Relaxed surfaces of Fe3Cu (Fm-3m)

Miller indices refer to the conventional cell with roughly a = 5.7 Å. A slab's termination, or an adsorbate's site, needn't be the most stable one. Unless it was free, the lattice is the bulk crystal's, which may come from another functional.

A (110) slab (6 Cu and 18 Fe atoms, net moment 50.3 μB), relaxed in r2SCAN:
24
Lattice="4.053 0 0 0 5.7319 0 0 0 24.2726" pbc="T T F"
Fe 0 0 7.13
Fe 2.027 1.427 7.066
Cu 0 2.866 7.1
Fe 2.027 4.305 7.066
Cu 2.027 0 9.139
Fe 0 1.414 9.075
Fe 2.027 2.866 9.064
Fe 0 4.317 9.075
Fe 0 0 11.118
Fe 2.027 1.433 11.141
Cu 0 2.866 11.085
Fe 2.027 4.299 11.141
Fe 0 1.433 13.132
Fe 0 4.299 13.132
Cu 2.027 0 13.187
Fe 2.027 2.866 13.155
Cu 0 2.866 15.133
Fe 0 0 15.209
Fe 2.027 1.451 15.198
Fe 2.027 4.28 15.198
Fe 2.027 2.866 17.142
Cu 2.027 0 17.173
Fe 0 1.439 17.207
Fe 0 4.293 17.207

A (100) slab (4 Cu and 12 Fe atoms, net moment 33.8 μB), relaxed in r2SCAN with the first 8 atoms held:
16
Lattice="4.053 0 0 0 4.053 0 0 0 24.1708" pbc="T T F"
Fe 0 0 9.936
Cu 2.027 2.027 9.936
Fe 2.027 0 11.369
Fe 0 2.027 11.369
Cu 0 0 12.802
Fe 2.027 2.027 12.802
Fe 2.027 0 14.235
Fe 0 2.027 14.235
Cu 0 0 7.088
Fe 2.027 2.027 7.077
Fe 2.027 0 8.461
Fe 0 2.027 8.461
Fe 0 0 15.69
Cu 2.027 2.027 15.658
Fe 2.027 0 17.048
Fe 0 2.027 17.048

A (111) slab (8 Cu and 24 Fe atoms, net moment 66.5 μB), relaxed in r2SCAN with the first 10 atoms held:
32
Lattice="4.053 0 0 0 7.0201 0 0 0 27.3772" pbc="T T F"
Fe 0 2.34 12.034
Fe 2.027 5.85 12.034
Fe 2.027 1.17 12.861
Fe 0 4.68 12.861
Cu 0 0 13.689
Cu 2.027 3.51 13.689
Fe 0 2.34 14.516
Fe 2.027 5.85 14.516
Fe 2.027 1.17 15.343
Fe 0 4.68 15.343
Cu 0 2.336 7.271
Fe 2.027 1.023 7.86
Fe 0 4.775 7.937
Fe 2.027 3.44 8.679
Fe 0 0.045 8.83
Fe 2.027 5.802 9.399
Fe 0 2.373 9.595
Cu 2.027 1.128 10.372
Cu 0 4.719 10.405
Fe 0 0.008 11.236
Fe 2.027 3.501 11.182
Fe 2.027 3.502 16.141
Fe 0 0.009 16.196
Cu 0 2.382 17.005
Cu 2.027 5.811 16.972
Fe 2.027 1.137 17.782
Fe 0 4.728 17.979
Fe 2.027 3.465 18.547
Fe 0 0.07 18.698
Fe 2.027 5.755 19.44
Fe 0 2.487 19.518
Cu 2.027 1.174 20.107

A (210) slab (16 Cu and 48 Fe atoms, net moment 135.8 μB), relaxed in r2SCAN:
64
Lattice="5.7319 0 0 0 12.8169 0 0 0 24.3935" pbc="T T F"
Fe 0 3.996 7.226
Cu 2.866 3.971 7.205
Fe 1.405 2.021 7.682
Fe 4.327 2.021 7.682
Fe 1.447 8.395 7.859
Fe 4.285 8.395 7.859
Cu 0 6.427 8.196
Fe 2.866 6.428 8.24
Fe 0 0.118 8.38
Cu 2.866 0.093 8.358
Fe 1.41 10.952 8.885
Fe 4.322 10.952 8.885
Fe 1.406 4.553 9.034
Fe 4.326 4.553 9.034
Fe 2.866 2.589 9.601
Fe 0 9.047 9.641
Cu 0 2.591 9.676
Cu 2.866 9.115 9.715
Fe 1.458 7.06 10.174
Fe 4.273 7.06 10.174
Fe 1.429 0.657 10.27
Fe 4.303 0.657 10.27
Fe 0 5.146 10.938
Cu 2.866 5.14 10.947
Cu 0 11.527 10.868
Fe 2.866 11.535 10.852
Fe 1.439 3.204 11.556
Fe 4.292 3.204 11.556
Fe 1.424 9.638 11.616
Fe 4.308 9.638 11.616
Cu 0 7.678 12.138
Fe 0 1.277 12.222
Fe 2.866 7.695 12.171
Cu 2.866 1.294 12.255
Fe 1.427 5.768 12.838
Fe 4.305 5.768 12.838
Fe 1.442 12.151 12.778
Fe 4.29 12.151 12.778
Cu 0 3.832 13.447
Fe 2.866 3.826 13.455
Fe 0 10.253 13.541
Cu 2.866 10.262 13.525
Fe 1.437 8.314 14.124
Fe 4.295 8.314 14.124
Fe 1.407 1.912 14.219
Fe 4.324 1.912 14.219
Cu 2.866 6.381 14.717
Cu 0 12.673 14.679
Fe 0 6.383 14.793
Fe 2.866 12.742 14.753
Fe 1.46 4.419 15.359
Fe 4.272 4.419 15.359
Fe 1.456 10.836 15.509
Fe 4.276 10.836 15.509
Cu 0 8.878 16.036
Fe 2.866 8.854 16.013
Fe 0 2.544 16.153
Cu 2.866 2.545 16.198
Fe 1.419 0.577 16.534
Fe 4.313 0.577 16.534
Fe 1.461 6.951 16.712
Fe 4.271 6.951 16.712
Cu 0 5.001 17.189
Fe 2.866 4.976 17.167

A (331) slab (16 Cu and 48 Fe atoms, net moment 134.2 μB), relaxed in r2SCAN:
64
Lattice="8.1061 0 0 2.0265 8.8334 0 0 0 24.6598" pbc="T T F"
Cu 4.048 2.666 7.256
Fe 1.937 1.358 7.492
Fe 6.163 1.366 7.505
Fe 4.051 0.065 7.836
Fe 2.024 8.731 7.841
Fe 8.072 7.442 8.048
Fe 4.082 7.437 8.057
Cu 2.01 6.048 8.396
Cu 6.087 6.041 8.436
Fe 8.104 4.602 8.617
Fe 4.045 4.703 8.631
Fe 2.058 3.267 9.044
Fe 6.039 3.278 9.055
Fe 8.101 1.922 9.246
Fe 4.051 1.855 9.452
Cu 1.998 0.46 9.765
Cu 6.101 0.46 9.774
Fe 2.021 7.884 10.036
Fe 6.079 7.917 10.028
Fe 4.056 6.5 10.328
Fe 8.097 6.479 10.304
Fe 2.019 5.102 10.659
Fe 6.081 5.088 10.699
Cu 4.044 3.749 11.019
Cu 8.11 3.707 10.992
Fe 2.032 2.327 11.349
Fe 6.071 2.335 11.362
Fe 8.103 0.934 11.65
Fe 4.055 0.909 11.707
Fe 4.041 8.352 12.018
Fe 8.118 8.356 12.031
Cu 2.025 6.959 12.336
Cu 6.081 6.989 12.324
Fe 4.065 5.595 12.642
Fe 8.094 5.592 12.629
Fe 2.025 4.205 12.953
Fe 6.083 4.18 13.01
Fe 4.047 2.787 13.311
Fe 8.115 2.779 13.297
Cu 2.036 1.366 13.641
Cu 6.076 1.407 13.668
Fe 4.06 0.012 14.001
Fe 8.105 0.026 13.961
Fe 4.05 7.447 14.332
Fe 8.115 7.469 14.356
Fe 2.027 6.031 14.632
Fe 6.085 6.064 14.623
Cu 4.082 4.654 14.895
Cu 8.084 4.655 14.885
Fe 2.028 3.259 15.208
Fe 6.085 3.192 15.413
Fe 4.021 1.847 15.616
Fe 8.146 1.836 15.604
Fe 2.034 0.411 16.029
Fe 6.082 0.512 16.043
Cu 2.019 7.907 16.224
Cu 6.096 7.899 16.264
Fe 4.024 6.511 16.603
Fe 8.14 6.506 16.611
Fe 2.029 5.05 16.824
Fe 6.082 5.217 16.819
Fe 8.023 3.748 17.154
Fe 4.142 3.756 17.167
Cu 2.031 2.448 17.404

A (211) slab (9 Cu and 27 Fe atoms, net moment 76 μB), relaxed in r2SCAN:
36
Lattice="4.053 0 0 0 9.9279 0 0 0 23.5001" pbc="T T F"
Fe 2.027 7.569 7.139
Fe 2.027 0.095 7.152
Fe 2.027 2.657 7.191
Cu 2.027 5.117 7.191
Cu 0 1.569 8.076
Fe 0 4.074 8.135
Fe 0 6.611 8.219
Fe 0 9.038 8.217
Fe 2.027 0.87 9.385
Fe 2.027 3.351 9.403
Fe 2.027 5.857 9.436
Cu 2.027 8.325 9.471
Fe 0 2.463 10.526
Fe 0 0.002 10.586
Cu 0 4.95 10.555
Fe 0 7.448 10.594
Fe 2.027 4.133 11.74
Cu 2.027 1.655 11.75
Fe 2.027 6.619 11.75
Fe 2.027 9.104 11.76
Fe 0 3.307 12.914
Fe 0 5.789 12.906
Cu 0 8.287 12.945
Fe 0 0.846 12.974
Cu 2.027 4.912 14.029
Fe 2.027 2.439 14.116
Fe 2.027 7.381 14.065
Fe 2.027 9.887 14.097
Fe 0 4.199 15.283
Fe 0 6.626 15.281
Cu 0 1.74 15.424
Fe 0 9.163 15.365
Fe 2.027 0.652 16.31
Fe 2.027 3.215 16.348
Cu 2.027 8.12 16.309
Fe 2.027 5.668 16.361
